Relaxed structures from a DFT study of an adlayer of Cp on Ru(10-15)

They can include metastable forms and reference structures, such as a clean host or a free molecule. Learned potentials proposed many of the starting structures, and made any amorphous part.

A slab (C25H25Ru100), relaxed in rev-vdW-DF2 with the first 50 atoms held:
150
Lattice="14.2115 0 0 -6.4626 11.9131 0 0 0 25" pbc="T T F"
Ru 7.378 0.919 6
Ru 6.086 3.301 6
Ru 4.793 5.684 6
Ru 3.501 8.067 6
Ru 2.208 10.449 6
Ru 0.273 0.148 6.134
Ru -1.02 2.53 6.134
Ru -2.312 4.913 6.134
Ru -3.605 7.296 6.134
Ru -4.897 9.678 6.134
Ru 4.793 1.058 6.803
Ru 3.501 3.441 6.803
Ru 2.208 5.824 6.803
Ru 0.916 8.206 6.803
Ru -0.377 10.589 6.803
Ru 11.899 0.287 6.937
Ru 10.607 2.67 6.937
Ru 9.314 5.053 6.937
Ru 8.022 7.435 6.937
Ru 6.729 9.818 6.937
Ru 2.208 1.198 7.607
Ru 0.916 3.581 7.607
Ru -0.377 5.963 7.607
Ru -1.669 8.346 7.607
Ru -2.962 10.729 7.607
Ru 9.314 0.427 7.741
Ru 8.022 2.81 7.741
Ru 6.729 5.192 7.741
Ru 5.437 7.575 7.741
Ru 4.144 9.957 7.741
Ru -0.377 1.338 8.411
Ru -1.669 3.72 8.411
Ru -2.962 6.103 8.411
Ru -4.254 8.485 8.411
Ru -5.547 10.868 8.411
Ru 6.729 0.567 8.544
Ru 5.437 2.949 8.544
Ru 4.144 5.332 8.544
Ru 2.852 7.714 8.544
Ru 1.559 10.097 8.544
Ru 11.25 1.477 9.214
Ru 9.957 3.86 9.214
Ru 8.665 6.242 9.214
Ru 7.372 8.625 9.214
Ru 6.08 11.008 9.214
Ru 4.144 0.706 9.348
Ru 2.852 3.089 9.348
Ru 1.559 5.471 9.348
Ru 0.267 7.854 9.348
Ru -1.026 10.237 9.348
Ru 8.685 1.621 10.009
Ru 7.371 4.004 10.022
Ru 6.089 6.388 10.022
Ru 4.806 8.785 10.047
Ru 3.529 11.157 10
Ru 1.563 0.851 10.111
Ru 0.274 3.238 10.146
Ru -1.016 5.609 10.122
Ru -2.306 8.005 10.123
Ru -3.606 10.377 10.123
Ru 6.082 1.769 10.79
Ru 4.788 4.152 10.763
Ru 3.502 6.517 10.783
Ru 2.191 8.881 10.764
Ru 0.902 11.28 10.768
Ru 10.595 5.741 10.934
Ru 7.982 10.511 10.946
Ru 13.168 0.961 10.964
Ru 11.873 3.361 10.955
Ru 9.291 8.121 10.951
Ru 3.471 1.868 11.594
Ru 2.174 4.264 11.634
Ru 0.877 6.639 11.608
Ru -0.399 9.023 11.645
Ru -1.689 11.422 11.619
Ru 9.292 3.512 11.694
Ru 7.989 5.887 11.719
Ru 10.537 1.139 11.833
Ru 6.716 8.254 11.751
Ru 5.374 10.622 11.885
Ru 0.89 2.049 12.323
Ru -0.421 4.407 12.339
Ru -1.686 6.804 12.303
Ru -2.984 9.158 12.308
Ru 7.973 1.238 12.439
Ru 2.758 10.755 12.423
Ru -4.245 11.57 12.395
Ru 5.377 6.037 12.469
Ru 4.095 8.343 12.47
Ru 6.692 3.625 12.563
Ru 12.617 2.201 13.088
Ru 8.742 9.357 13.143
Ru 4.112 3.74 13.221
Ru 11.294 4.632 13.152
Ru 10.026 6.974 13.159
Ru 0.26 10.931 13.201
Ru 7.398 11.751 13.184
Ru 5.458 1.365 13.252
Ru 2.823 6.15 13.287
Ru 1.549 8.524 13.32
C 10.167 0.901 14.083
C 4.856 10.747 14.108
C 3.483 11.345 14.258
H 9.387 1.577 14.471
H 5.032 9.745 14.523
C -3.597 11.229 14.534
C 2.071 0.494 14.596
C 11.558 1.19 14.557
H 2.46 1.512 14.619
H -2.505 11.217 14.578
C 5.796 11.788 14.622
C 7.133 3.186 14.732
H 8.21 3.268 14.85
C 6.222 4.295 14.802
H 6.514 5.343 14.899
C -4.439 10.084 14.928
C 0.727 0.146 15.037
C 6.396 1.965 15.112
C -2.428 5.526 15.136
C -2.958 6.905 15.125
H 2.876 11.04 15.127
C 4.902 3.805 15.2
C 10.651 4.634 15.224
C 9.472 5.464 15.205
C 1.718 6.252 15.205
H -0.338 7.181 15.184
C 0.735 7.334 15.171
C 8.45 10.605 15.194
C 5.024 2.355 15.322
H 8.456 5.109 15.303
C 9.83 6.834 15.311
H -2.349 7.788 15.319
H 11.681 1.863 15.427
H 1.459 5.215 15.428
C 3.017 6.861 15.363
C 2.79 8.306 15.408
H -1.416 5.279 15.454
C 1.39 8.57 15.488
H -4.01 9.255 15.486
H 6.878 1.127 15.619
H 10.662 3.612 15.602
H 3.565 9.029 15.646
H 6.22 11.559 15.61
H 0.165 0.828 15.676
H 9.157 7.609 15.671
H 4.288 1.742 15.844
H 4.223 4.385 15.827
H 3.901 6.409 15.814
H 7.698 10.076 15.78
H 0.922 9.483 15.854

A slab (C30H30Ru100), relaxed in rev-vdW-DF2 with the first 50 atoms held:
160
Lattice="14.2115 0 0 -6.4626 11.9131 0 0 0 25" pbc="T T F"
Ru 7.378 0.919 6
Ru 6.086 3.301 6
Ru 4.793 5.684 6
Ru 3.501 8.067 6
Ru 2.208 10.449 6
Ru 0.273 0.148 6.134
Ru -1.02 2.53 6.134
Ru -2.312 4.913 6.134
Ru -3.605 7.296 6.134
Ru -4.897 9.678 6.134
Ru 4.793 1.058 6.803
Ru 3.501 3.441 6.803
Ru 2.208 5.824 6.803
Ru 0.916 8.206 6.803
Ru -0.377 10.589 6.803
Ru 11.899 0.287 6.937
Ru 10.607 2.67 6.937
Ru 9.314 5.053 6.937
Ru 8.022 7.435 6.937
Ru 6.729 9.818 6.937
Ru 2.208 1.198 7.607
Ru 0.916 3.581 7.607
Ru -0.377 5.963 7.607
Ru -1.669 8.346 7.607
Ru -2.962 10.729 7.607
Ru 9.314 0.427 7.741
Ru 8.022 2.81 7.741
Ru 6.729 5.192 7.741
Ru 5.437 7.575 7.741
Ru 4.144 9.957 7.741
Ru -0.377 1.338 8.411
Ru -1.669 3.72 8.411
Ru -2.962 6.103 8.411
Ru -4.254 8.485 8.411
Ru -5.547 10.868 8.411
Ru 6.729 0.567 8.544
Ru 5.437 2.949 8.544
Ru 4.144 5.332 8.544
Ru 2.852 7.714 8.544
Ru 1.559 10.097 8.544
Ru 11.25 1.477 9.214
Ru 9.957 3.86 9.214
Ru 8.665 6.242 9.214
Ru 7.372 8.625 9.214
Ru 6.08 11.008 9.214
Ru 4.144 0.706 9.348
Ru 2.852 3.089 9.348
Ru 1.559 5.471 9.348
Ru 0.267 7.854 9.348
Ru -1.026 10.237 9.348
Ru 8.672 1.616 10.009
Ru 7.37 4 10.023
Ru 6.076 6.372 10.009
Ru 4.789 8.766 10.003
Ru 3.498 11.15 10.01
Ru 1.56 0.848 10.135
Ru 0.272 3.227 10.121
Ru -1.016 5.621 10.116
Ru -2.311 7.995 10.132
Ru -3.612 10.377 10.133
Ru 6.09 1.753 10.763
Ru 4.785 4.136 10.794
Ru 3.481 6.499 10.762
Ru 2.183 8.899 10.799
Ru 0.917 11.29 10.78
Ru 13.177 0.964 10.935
Ru 11.871 3.376 10.916
Ru 10.592 5.744 10.916
Ru 9.287 8.133 10.936
Ru 8.012 10.529 10.925
Ru 3.433 1.876 11.603
Ru 2.175 4.271 11.595
Ru 0.873 6.657 11.639
Ru -0.385 9.035 11.612
Ru -1.713 11.403 11.616
Ru 9.308 3.513 11.699
Ru 8.002 5.893 11.709
Ru 6.723 8.259 11.691
Ru 5.419 10.652 11.695
Ru 10.578 1.118 11.771
Ru -0.439 4.436 12.342
Ru -4.259 11.562 12.341
Ru 0.902 2.059 12.377
Ru -1.732 6.798 12.373
Ru -2.989 9.153 12.351
Ru 7.999 1.208 12.459
Ru 5.396 6 12.469
Ru 4.114 8.376 12.455
Ru 2.797 10.805 12.466
Ru 6.699 3.618 12.563
Ru 12.481 2.165 13.071
Ru 11.245 4.574 13.131
Ru 9.884 6.875 13.135
Ru 7.404 11.708 13.15
Ru 5.414 1.36 13.202
Ru 8.632 9.35 13.156
Ru 0.259 10.972 13.25
Ru 4.113 3.718 13.295
Ru 2.813 6.153 13.295
Ru 1.601 8.611 13.416
C 0.13 3.207 14.343
C -1.498 7.964 14.286
C 1.519 2.746 14.405
H 8.906 4.381 14.391
C 0.122 4.668 14.42
C -2.139 9.282 14.351
H 5.312 9.777 14.366
C 4.551 9.019 14.461
H 5.795 7.154 14.571
C 4.791 7.604 14.559
C 7.281 2.779 14.721
C 2.366 3.926 14.719
C 1.492 5.118 14.711
H -2.05 7.128 14.744
C -0.108 8.109 14.721
H 1.819 1.795 14.836
H -0.699 2.627 14.834
H 8.355 2.594 14.798
C 6.657 4.069 14.766
C 9.715 4.966 14.796
C -1.115 10.256 14.764
H -0.717 5.171 14.902
H -3.089 9.354 14.874
H 7.18 5.002 14.96
C 3.211 9.287 14.972
C 6.295 1.766 15.1
C 5.251 3.889 15.139
C 3.617 6.969 15.147
C 0.11 9.519 15.063
C -4.94 11.091 15.136
C 7.526 9.583 15.193
C 6.96 10.933 15.199
H -3.93 11.507 15.182
C -6.159 11.86 15.228
C 5.034 2.453 15.282
C 9.556 6.337 15.268
H 0.283 7.289 15.319
C 8.949 9.695 15.276
H 2.908 10.268 15.342
C 10.902 4.408 15.387
H 8.57 6.8 15.396
C 2.654 8.042 15.39
H -1.418 11.116 15.369
H 11.062 3.336 15.526
H 6.966 8.689 15.455
H 5.951 11.183 15.524
H 6.582 0.854 15.627
H 0.248 0.963 15.605
H 2.953 3.82 15.638
H 1.559 5.772 15.588
H -4.606 8.93 15.676
H 4.186 2.022 15.815
H 4.777 4.609 15.807
H 3.717 6.149 15.86
H 0.79 9.842 15.855
H 1.879 7.954 16.149
C 10.632 6.544 16.22
C -2.78 5.419 16.274
H -3.414 7.456 16.794
H -1.888 5.309 16.891

A slab (C30H30Ru100), relaxed in rev-vdW-DF2 with the first 50 atoms held:
160
Lattice="14.2115 0 0 -6.4626 11.9131 0 0 0 25" pbc="T T F"
Ru 7.378 0.919 6
Ru 6.086 3.301 6
Ru 4.793 5.684 6
Ru 3.501 8.067 6
Ru 2.208 10.449 6
Ru 0.273 0.148 6.134
Ru -1.02 2.53 6.134
Ru -2.312 4.913 6.134
Ru -3.605 7.296 6.134
Ru -4.897 9.678 6.134
Ru 4.793 1.058 6.803
Ru 3.501 3.441 6.803
Ru 2.208 5.824 6.803
Ru 0.916 8.206 6.803
Ru -0.377 10.589 6.803
Ru 11.899 0.287 6.937
Ru 10.607 2.67 6.937
Ru 9.314 5.053 6.937
Ru 8.022 7.435 6.937
Ru 6.729 9.818 6.937
Ru 2.208 1.198 7.607
Ru 0.916 3.581 7.607
Ru -0.377 5.963 7.607
Ru -1.669 8.346 7.607
Ru -2.962 10.729 7.607
Ru 9.314 0.427 7.741
Ru 8.022 2.81 7.741
Ru 6.729 5.192 7.741
Ru 5.437 7.575 7.741
Ru 4.144 9.957 7.741
Ru -0.377 1.338 8.411
Ru -1.669 3.72 8.411
Ru -2.962 6.103 8.411
Ru -4.254 8.485 8.411
Ru -5.547 10.868 8.411
Ru 6.729 0.567 8.544
Ru 5.437 2.949 8.544
Ru 4.144 5.332 8.544
Ru 2.852 7.714 8.544
Ru 1.559 10.097 8.544
Ru 11.25 1.477 9.214
Ru 9.957 3.86 9.214
Ru 8.665 6.242 9.214
Ru 7.372 8.625 9.214
Ru 6.08 11.008 9.214
Ru 4.144 0.706 9.348
Ru 2.852 3.089 9.348
Ru 1.559 5.471 9.348
Ru 0.267 7.854 9.348
Ru -1.026 10.237 9.348
Ru 8.688 1.629 10.012
Ru 7.392 3.999 10.033
Ru 6.083 6.377 10.009
Ru 4.794 8.765 10.005
Ru 3.51 11.162 10.014
Ru 1.572 0.846 10.121
Ru 0.269 3.239 10.12
Ru -1.03 5.614 10.116
Ru -2.311 8.003 10.135
Ru -3.6 10.381 10.133
Ru 6.046 1.762 10.773
Ru 4.787 4.144 10.789
Ru 3.479 6.509 10.799
Ru 2.188 8.899 10.769
Ru 0.892 11.274 10.768
Ru 13.172 0.972 10.945
Ru 10.588 5.701 10.928
Ru 9.288 8.134 10.916
Ru 8.02 10.518 10.912
Ru 11.87 3.378 10.975
Ru 3.479 1.881 11.636
Ru 2.193 4.284 11.607
Ru 0.88 6.651 11.619
Ru -0.399 9.034 11.625
Ru -1.707 11.409 11.616
Ru 6.709 8.254 11.688
Ru 5.446 10.645 11.696
Ru 10.595 1.072 11.813
Ru 9.284 3.495 11.827
Ru 7.98 5.875 11.754
Ru 0.892 2.045 12.334
Ru -3.009 9.167 12.33
Ru -4.264 11.576 12.333
Ru 7.908 1.25 12.412
Ru -0.371 4.372 12.37
Ru -1.709 6.782 12.355
Ru 2.774 10.757 12.435
Ru 6.583 3.623 12.49
Ru 5.411 5.989 12.468
Ru 4.14 8.414 12.492
Ru 12.609 2.192 13.106
Ru 9.865 6.948 13.068
Ru 8.674 9.38 13.11
Ru 1.582 8.568 13.227
Ru 7.413 11.7 13.154
Ru 5.448 1.39 13.342
Ru 4.168 3.799 13.268
Ru 11.326 4.618 13.301
Ru 0.266 10.95 13.29
Ru 2.863 6.187 13.417
C 9.259 2.198 13.835
C 10.279 1.14 13.989
H 8.206 1.982 14.199
C 1.397 2.735 14.304
C 0.54 3.95 14.31
H 9.917 0.166 14.35
C 9.771 3.431 14.43
C -1.388 7.067 14.489
C -2.483 8.005 14.505
C 4.91 8.275 14.544
H 5.99 8.368 14.541
H -2.31 9.091 14.471
H -0.347 7.384 14.607
C 3.983 9.366 14.552
H 4.303 10.407 14.565
C 11.413 1.729 14.741
C 2.756 3.155 14.717
C 1.39 5.092 14.714
H 9.065 4.157 14.831
H 1.015 1.938 14.935
H -0.347 3.815 14.942
H 2.223 0.334 14.967
C 11.074 3.126 15.001
C 2.712 4.576 15.049
C -1.915 5.788 14.977
C 4.21 7.092 15.031
C -3.665 7.353 15.05
C -5.082 11.555 14.951
C 2.683 8.902 15.063
C -4.937 10.112 15.059
C 7.955 9.557 15.205
C 7.023 10.68 15.246
H 0.911 5.88 15.29
C 10.906 5.981 15.277
C 2.862 7.481 15.349
C 0.751 11.721 15.33
C -6.444 11.9 15.262
C 6.49 1.089 15.38
H 3.282 2.498 15.404
H -4.018 9.664 15.415
C 5.096 0.787 15.496
H 11.921 1.134 15.505
H -1.292 5.091 15.53
H 4.749 6.265 15.49
C -0.227 10.667 15.468
C -1.505 11.279 15.474
H 9.757 7.833 15.619
H 7.725 8.57 15.61
H 5.985 10.591 15.553
H -2.454 10.762 15.568
H 1.803 11.632 15.6
H -0.323 0.936 15.666
H 6.933 2.022 15.729
H 2.099 9.527 15.742
H -0.046 9.623 15.715
H 4.349 1.443 15.927
H 11.464 3.615 15.895
H 3.306 4.962 15.879
H 10.315 5.34 15.927
H 2.247 6.968 16.086

A slab (C30H30Ru100), relaxed in rev-vdW-DF2 with the first 50 atoms held:
160
Lattice="14.2115 0 0 -6.4626 11.9131 0 0 0 25" pbc="T T F"
Ru 7.378 0.919 6
Ru 6.086 3.301 6
Ru 4.793 5.684 6
Ru 3.501 8.067 6
Ru 2.208 10.449 6
Ru 0.273 0.148 6.134
Ru -1.02 2.53 6.134
Ru -2.312 4.913 6.134
Ru -3.605 7.296 6.134
Ru -4.897 9.678 6.134
Ru 4.793 1.058 6.803
Ru 3.501 3.441 6.803
Ru 2.208 5.824 6.803
Ru 0.916 8.206 6.803
Ru -0.377 10.589 6.803
Ru 11.899 0.287 6.937
Ru 10.607 2.67 6.937
Ru 9.314 5.053 6.937
Ru 8.022 7.435 6.937
Ru 6.729 9.818 6.937
Ru 2.208 1.198 7.607
Ru 0.916 3.581 7.607
Ru -0.377 5.963 7.607
Ru -1.669 8.346 7.607
Ru -2.962 10.729 7.607
Ru 9.314 0.427 7.741
Ru 8.022 2.81 7.741
Ru 6.729 5.192 7.741
Ru 5.437 7.575 7.741
Ru 4.144 9.957 7.741
Ru -0.377 1.338 8.411
Ru -1.669 3.72 8.411
Ru -2.962 6.103 8.411
Ru -4.254 8.485 8.411
Ru -5.547 10.868 8.411
Ru 6.729 0.567 8.544
Ru 5.437 2.949 8.544
Ru 4.144 5.332 8.544
Ru 2.852 7.714 8.544
Ru 1.559 10.097 8.544
Ru 11.25 1.477 9.214
Ru 9.957 3.86 9.214
Ru 8.665 6.242 9.214
Ru 7.372 8.625 9.214
Ru 6.08 11.008 9.214
Ru 4.144 0.706 9.348
Ru 2.852 3.089 9.348
Ru 1.559 5.471 9.348
Ru 0.267 7.854 9.348
Ru -1.026 10.237 9.348
Ru 8.674 1.621 10.009
Ru 7.377 3.998 10.019
Ru 6.078 6.378 10.014
Ru 4.792 8.766 9.997
Ru 3.501 11.167 10.014
Ru 1.573 0.847 10.115
Ru 0.267 3.239 10.118
Ru -1.026 5.615 10.131
Ru -2.306 8 10.13
Ru -3.599 10.381 10.132
Ru 6.051 1.769 10.769
Ru 4.786 4.143 10.782
Ru 3.489 6.509 10.787
Ru 2.193 8.908 10.771
Ru 0.904 11.274 10.752
Ru 13.166 0.965 10.947
Ru 10.588 5.705 10.93
Ru 9.29 8.137 10.917
Ru 8.016 10.514 10.924
Ru 11.867 3.376 10.961
Ru 3.489 1.875 11.628
Ru 2.196 4.271 11.593
Ru 0.898 6.648 11.639
Ru -0.393 9.048 11.64
Ru -1.697 11.41 11.61
Ru 8 5.864 11.741
Ru 6.714 8.263 11.68
Ru 5.422 10.646 11.706
Ru 10.574 1.083 11.844
Ru 9.269 3.501 11.774
Ru 0.872 2.049 12.322
Ru -2.984 9.164 12.321
Ru -4.277 11.595 12.344
Ru -0.358 4.38 12.375
Ru -1.71 6.78 12.378
Ru 2.769 10.737 12.447
Ru 7.863 1.208 12.462
Ru 6.619 3.637 12.473
Ru 4.086 8.405 12.503
Ru 5.422 6.039 12.579
Ru 12.627 2.195 13.11
Ru 9.873 6.957 13.081
Ru 8.728 9.39 13.116
Ru 1.559 8.586 13.205
Ru 7.422 11.71 13.161
Ru 5.429 1.392 13.304
Ru 4.173 3.767 13.265
Ru 11.319 4.583 13.286
Ru 2.859 6.177 13.35
Ru 0.241 10.885 13.3
C 9.372 1.891 13.792
C 10.473 0.983 14.088
H 8.337 1.527 14.214
H 5.855 9.513 14.245
C 1.316 2.81 14.275
C 9.723 3.24 14.284
C 0.624 4.131 14.331
C 5.345 8.565 14.306
H 7.129 7.178 14.437
C 6.045 7.275 14.389
H 3.826 11.844 14.359
C -1.377 6.921 14.547
H -2.105 9.024 14.544
H 8.925 3.891 14.646
C -2.369 7.957 14.557
C 2.731 3.022 14.671
H -0.31 7.118 14.678
H 2.337 0.478 14.839
C 11.501 1.74 14.812
C 1.61 5.129 14.806
C 4.013 8.388 14.787
C -4.945 11.672 14.832
H 0.842 2.087 14.929
H -0.284 4.092 14.937
C 5.124 6.325 14.903
C 11.007 3.108 14.961
C -2.038 5.682 14.991
C -3.633 7.411 15.035
C -4.754 10.233 14.989
C 2.858 4.409 15.065
C 3.823 6.982 15.141
H -2.11 11.386 15.111
C 0.166 0.074 15.241
C 10.779 5.998 15.217
H 3.399 9.194 15.2
C -1.086 11.749 15.17
H 3.218 2.244 15.264
C 8.167 9.658 15.275
H -3.792 9.832 15.296
H 5.432 5.394 15.376
C 7.221 10.757 15.374
C 5.737 1.202 15.527
H 1.276 5.904 15.502
C 0.046 10.884 15.483
H 12.072 1.266 15.614
H -1.51 4.984 15.638
H 9.852 7.963 15.62
H -0.179 1.013 15.661
H 7.979 8.684 15.724
H 3.55 4.713 15.849
H 10.095 5.396 15.814
H -0.078 9.84 15.785
H 6.215 10.674 15.781
H 5.019 1.94 15.886
H 11.243 3.647 15.879
H 3.222 6.738 16.021
C 1.069 11.749 16.049
C 7.078 1.135 16.079
H 7.639 1.999 16.438
H 2.053 11.409 16.373

A slab (C30H30Ru100), relaxed in rev-vdW-DF2 with the first 50 atoms held:
160
Lattice="14.2115 0 0 -6.4626 11.9131 0 0 0 25" pbc="T T F"
Ru 7.378 0.919 6
Ru 6.086 3.301 6
Ru 4.793 5.684 6
Ru 3.501 8.067 6
Ru 2.208 10.449 6
Ru 0.273 0.148 6.134
Ru -1.02 2.53 6.134
Ru -2.312 4.913 6.134
Ru -3.605 7.296 6.134
Ru -4.897 9.678 6.134
Ru 4.793 1.058 6.803
Ru 3.501 3.441 6.803
Ru 2.208 5.824 6.803
Ru 0.916 8.206 6.803
Ru -0.377 10.589 6.803
Ru 11.899 0.287 6.937
Ru 10.607 2.67 6.937
Ru 9.314 5.053 6.937
Ru 8.022 7.435 6.937
Ru 6.729 9.818 6.937
Ru 2.208 1.198 7.607
Ru 0.916 3.581 7.607
Ru -0.377 5.963 7.607
Ru -1.669 8.346 7.607
Ru -2.962 10.729 7.607
Ru 9.314 0.427 7.741
Ru 8.022 2.81 7.741
Ru 6.729 5.192 7.741
Ru 5.437 7.575 7.741
Ru 4.144 9.957 7.741
Ru -0.377 1.338 8.411
Ru -1.669 3.72 8.411
Ru -2.962 6.103 8.411
Ru -4.254 8.485 8.411
Ru -5.547 10.868 8.411
Ru 6.729 0.567 8.544
Ru 5.437 2.949 8.544
Ru 4.144 5.332 8.544
Ru 2.852 7.714 8.544
Ru 1.559 10.097 8.544
Ru 11.25 1.477 9.214
Ru 9.957 3.86 9.214
Ru 8.665 6.242 9.214
Ru 7.372 8.625 9.214
Ru 6.08 11.008 9.214
Ru 4.144 0.706 9.348
Ru 2.852 3.089 9.348
Ru 1.559 5.471 9.348
Ru 0.267 7.854 9.348
Ru -1.026 10.237 9.348
Ru 8.673 1.623 10.01
Ru 7.387 4.002 10.024
Ru 6.082 6.382 10.008
Ru 4.798 8.765 10.003
Ru 3.504 11.17 10.019
Ru 1.568 0.844 10.115
Ru 0.268 3.238 10.124
Ru -1.027 5.616 10.135
Ru -2.311 8.002 10.132
Ru -3.602 10.379 10.132
Ru 6.051 1.776 10.763
Ru 4.788 4.153 10.781
Ru 3.48 6.512 10.771
Ru 2.204 8.901 10.769
Ru 0.898 11.273 10.764
Ru 13.166 0.971 10.947
Ru 10.588 5.705 10.932
Ru 9.29 8.132 10.915
Ru 8.015 10.513 10.913
Ru 11.868 3.378 10.964
Ru 3.482 1.869 11.616
Ru 2.19 4.279 11.599
Ru 0.895 6.647 11.625
Ru -0.398 9.045 11.631
Ru -1.704 11.409 11.612
Ru 6.708 8.253 11.696
Ru 5.431 10.644 11.7
Ru 10.575 1.084 11.833
Ru 9.272 3.499 11.787
Ru 7.985 5.878 11.751
Ru 0.872 2.041 12.331
Ru -2.999 9.164 12.327
Ru -4.284 11.579 12.34
Ru -0.349 4.378 12.387
Ru -1.707 6.788 12.383
Ru 2.764 10.739 12.441
Ru 7.855 1.218 12.463
Ru 6.6 3.666 12.475
Ru 5.4 6.008 12.465
Ru 4.147 8.415 12.492
Ru 12.623 2.201 13.111
Ru 9.878 6.955 13.083
Ru 8.691 9.37 13.106
Ru 1.563 8.618 13.25
Ru 7.412 11.698 13.156
Ru 5.408 1.424 13.29
Ru 4.166 3.777 13.251
Ru 11.329 4.594 13.29
Ru 0.192 10.939 13.293
Ru 2.873 6.202 13.355
C 9.33 1.97 13.783
C 10.434 1.05 14.059
H 8.293 1.617 14.215
C 1.319 2.788 14.297
C 9.693 3.305 14.293
C 0.661 4.124 14.345
H 10.218 0.022 14.366
H 4.919 10.215 14.432
H -2.059 9.028 14.544
C 4.24 9.37 14.483
H 8.906 3.974 14.642
C -1.347 6.918 14.553
C -2.33 7.962 14.556
C 2.739 2.976 14.672
H -0.277 7.101 14.666
C 4.661 8.017 14.684
C 11.466 1.79 14.802
C 1.681 5.105 14.797
H 5.701 7.705 14.798
H 2.243 0.437 14.891
H 0.829 2.064 14.948
C 2.829 9.481 14.892
C -5.022 11.613 14.866
C 10.976 3.156 14.97
H -0.24 4.12 14.963
C 2.927 4.362 15.045
C -2.017 5.685 14.994
C -3.6 7.422 15.027
C -4.794 10.179 14.992
C 5.35 0.056 15.189
H 3.221 2.175 15.232
C 10.802 6.011 15.216
C 3.527 7.242 15.183
C 8.136 9.562 15.25
H -2.117 11.547 15.152
C 2.395 8.169 15.282
H -3.818 9.803 15.28
H 2.406 10.395 15.291
C -6.384 11.888 15.259
C 7.166 10.632 15.353
C 5.646 1.436 15.531
H 1.357 5.857 15.522
C 0.066 11.166 15.511
H 12.015 1.297 15.609
H -1.497 4.98 15.64
H -4.325 7.974 15.614
H 7.958 8.563 15.648
H -0.285 0.904 15.688
H 6.163 10.499 15.748
H 4.904 2.168 15.842
H 3.657 4.659 15.8
H 10.111 5.42 15.815
H -0.02 10.122 15.83
H 11.214 3.683 15.894
H 1.538 7.986 15.936
H 3.688 6.493 15.958
C 7.478 0.171 16.13
C 6.969 1.445 16.12
H 7.475 2.34 16.483
H 1.992 11.811 16.53
